Relaxed point defects in BaPd2Zn9 (I41/amd)

Each is one defect in a periodic cell, named by the atoms that it adds and removes. Nearby atoms may have rearranged, and its site needn't be the most stable one. Unless it was free, the lattice is the bulk crystal's, which may come from another functional.

One Ba vacancy (Ba5Pd12Zn54), relaxed in r2SCAN:
71
Lattice="0 10.7297 0 5.3649 -5.3649 10.5022 21.4594 0 21.0044" pbc="T T T"
Zn 1.306 0.381 1.288
Zn 1.306 4.983 1.288
Zn 2.167 6.732 3.024
Zn 2.167 9.362 3.024
Zn 2.273 1.337 3.93
Zn 2.273 4.028 3.93
Zn 4.031 -0.457 4.845
Zn 4.031 5.822 4.845
Zn 5.365 8.047 6.126
Pd 5.365 0.04 7.047
Pd 5.365 5.325 7.047
Zn 5.365 2.682 7.947
Pd 8.125 2.682 8.755
Zn 6.68 0.516 9.229
Zn 6.68 4.849 9.229
Ba 5.365 -2.682 9.614
Zn 8.481 -1.333 10.076
Zn 8.481 6.698 10.076
Pd 10.73 0.027 10.508
Pd 10.73 5.338 10.508
Zn 8.429 1.376 10.965
Zn 8.429 3.989 10.965
Zn 10.73 8.047 11.377
Pd 8.021 -2.682 12.247
Zn 9.381 -0.434 12.679
Zn 12.079 -0.434 12.679
Zn 9.381 5.799 12.679
Zn 12.079 5.799 12.679
Ba 10.73 2.682 13.141
Zn 13.822 6.702 14.432
Zn 13.822 9.393 14.432
Ba 10.73 -2.682 14.889
Zn 12.064 0.457 15.347
Zn 12.064 4.907 15.347
Pd 13.452 2.682 15.708
Zn 14.759 0.437 16.166
Zn 14.759 4.928 16.166
Ba 16.095 8.047 16.628
Zn 12.975 -4.018 17.091
Zn 12.975 -1.347 17.091
Zn 12.955 1.348 17.91
Zn 12.955 4.017 17.91
Ba 16.095 2.682 18.368
Zn 14.749 -0.41 18.825
Zn 17.44 -0.41 18.825
Zn 14.749 5.775 18.825
Zn 17.44 5.775 18.825
Pd 18.699 8.047 19.258
Zn 20.144 5.88 19.731
Zn 20.144 10.214 19.731
Zn 16.095 -2.682 20.175
Zn 18.343 1.333 20.578
Zn 18.343 4.031 20.578
Zn 18.396 -1.376 21.467
Zn 18.396 6.741 21.467
Zn 20.153 0.381 22.292
Zn 20.153 4.983 22.292
Pd 18.804 2.682 22.749
Zn 21.459 2.682 23.585
Zn 19.293 -3.997 24.028
Zn 19.293 -1.367 24.028
Pd 21.459 0.078 24.501
Pd 21.459 5.287 24.501
Zn 21.459 -2.682 25.31
Pd 24.102 8.047 26.21
Zn 22.795 -0.437 26.668
Zn 22.795 5.802 26.668
Zn 24.579 1.347 27.593
Zn 24.579 4.018 27.593
Zn 24.599 -4.017 28.412
Zn 24.599 -1.348 28.412

One Pd vacancy (Ba6Pd11Zn54), relaxed in r2SCAN:
71
Lattice="0 10.7297 0 5.3649 -5.3649 10.5022 21.4594 0 21.0044" pbc="T T T"
Zn 1.267 0.467 1.433
Zn 2.23 6.716 3.056
Zn 2.225 9.409 3.07
Zn 2.225 1.321 3.931
Zn 2.23 4.014 3.945
Zn 4.022 -0.461 4.837
Zn 4.022 5.819 4.819
Zn 5.365 8.018 6.116
Pd 5.365 0.066 7
Pd 5.365 5.348 6.997
Zn 5.365 2.694 7.864
Pd 8.047 2.682 8.752
Zn 6.711 0.431 9.182
Zn 6.712 4.922 9.157
Ba 5.365 -2.701 9.641
Zn 8.506 -1.362 10.1
Zn 8.511 6.699 10.104
Pd 10.73 0.017 10.507
Pd 10.73 5.299 10.504
Zn 8.483 1.353 10.939
Zn 8.44 4.038 10.943
Zn 10.73 8.077 11.388
Zn 6.707 -0.428 11.815
Pd 8.012 -2.688 12.281
Zn 9.387 -0.454 12.685
Zn 12.072 -0.454 12.685
Zn 9.387 5.826 12.666
Zn 12.073 5.826 12.666
Ba 10.73 2.679 13.118
Zn 13.869 6.686 14.433
Zn 13.865 9.378 14.447
Ba 10.73 -2.679 14.888
Zn 12.072 0.454 15.321
Zn 12.073 4.904 15.34
Pd 13.448 2.688 15.725
Zn 14.828 4.898 16.071
Zn 14.752 0.428 16.191
Ba 16.095 8.042 16.635
Zn 13.02 -4.038 17.063
Zn 12.976 -1.353 17.067
Zn 12.954 1.362 17.906
Zn 12.948 4.031 17.902
Ba 16.095 2.701 18.364
Zn 14.749 -0.431 18.824
Zn 17.441 -0.431 18.824
Zn 14.747 5.808 18.849
Zn 17.442 5.808 18.849
Pd 18.777 8.047 19.254
Zn 16.095 -2.694 20.142
Zn 18.313 1.334 20.606
Zn 18.319 4.003 20.602
Zn 18.384 -1.326 21.445
Zn 18.341 6.718 21.441
Ba 21.459 8.053 21.873
Zn 20.117 4.937 22.317
Zn 20.193 0.467 22.437
Pd 18.813 2.677 22.783
Zn 21.459 2.769 23.546
Zn 19.229 -4.014 24.061
Zn 19.234 -1.321 24.075
Pd 21.459 5.365 24.505
Zn 21.459 -2.769 25.464
Pd 24.106 -2.677 26.227
Zn 22.726 -0.467 26.573
Zn 22.802 5.793 26.693
Zn 24.534 1.326 27.565
Zn 24.578 4.012 27.569
Zn 24.6 -4.003 28.408
Zn 24.606 -1.334 28.405
Zn 25.478 0.431 30.187
Zn 25.477 4.922 30.161

One Zn vacancy (Ba6Pd12Zn53), relaxed in r2SCAN:
71
Lattice="0 10.7297 0 5.3649 -5.3649 10.5022 21.4594 0 21.0044" pbc="T T T"
Zn 1.361 0.445 1.391
Zn 1.361 4.92 1.391
Zn 2.273 6.731 3.083
Zn 2.273 9.363 3.083
Zn 2.237 1.321 3.86
Zn 2.237 4.043 3.86
Zn 4.037 -0.463 4.849
Zn 4.037 5.828 4.849
Zn 5.365 8.047 6.176
Pd 5.365 0.029 7.025
Pd 5.365 5.335 7.025
Zn 7.584 6.714 7.452
Zn 7.584 9.381 7.452
Zn 5.365 2.682 7.877
Pd 8.018 2.682 8.729
Zn 6.702 0.432 9.2
Zn 6.702 4.933 9.2
Ba 5.365 -2.682 9.765
Zn 8.476 -1.328 10.067
Zn 8.476 6.693 10.067
Zn 8.511 1.355 10.904
Zn 8.511 4.01 10.904
Zn 10.73 8.047 11.34
Pd 8.183 -2.682 12.24
Zn 9.414 -0.41 12.67
Zn 12.046 -0.41 12.67
Zn 9.414 5.774 12.67
Zn 12.046 5.774 12.67
Ba 10.73 2.682 13.128
Zn 13.822 1.366 13.585
Zn 13.822 3.999 13.585
Zn 13.857 6.686 14.362
Zn 13.857 9.408 14.362
Ba 10.73 -2.682 14.877
Zn 12.057 0.463 15.351
Zn 12.057 4.902 15.351
Pd 13.414 2.682 15.775
Zn 14.74 0.429 16.189
Zn 14.74 4.936 16.189
Ba 16.095 8.047 16.49
Zn 12.98 -4.02 17.056
Zn 12.98 -1.345 17.056
Ba 16.095 2.682 18.379
Zn 14.761 -0.464 18.804
Zn 17.428 -0.464 18.804
Zn 14.761 5.828 18.804
Zn 17.428 5.828 18.804
Pd 18.806 8.047 19.231
Zn 20.122 5.797 19.702
Zn 20.122 10.298 19.702
Zn 16.095 -2.682 20.08
Zn 18.348 1.328 20.569
Zn 18.348 4.037 20.569
Pd 16.095 0.002 20.983
Pd 16.095 5.363 20.983
Zn 18.314 -1.355 21.406
Zn 18.314 6.72 21.406
Ba 21.459 8.047 21.881
Zn 20.098 0.445 22.395
Zn 20.098 4.92 22.395
Pd 18.642 2.682 22.742
Pd 21.459 -0.135 24.518
Pd 21.459 5.5 24.518
Zn 21.459 -2.682 25.418
Pd 24.14 -2.682 26.277
Zn 22.814 -0.429 26.691
Zn 22.814 5.794 26.691
Zn 24.574 1.345 27.558
Zn 24.574 4.02 27.558
Zn 24.605 -4.016 28.456
Zn 24.605 -1.349 28.456
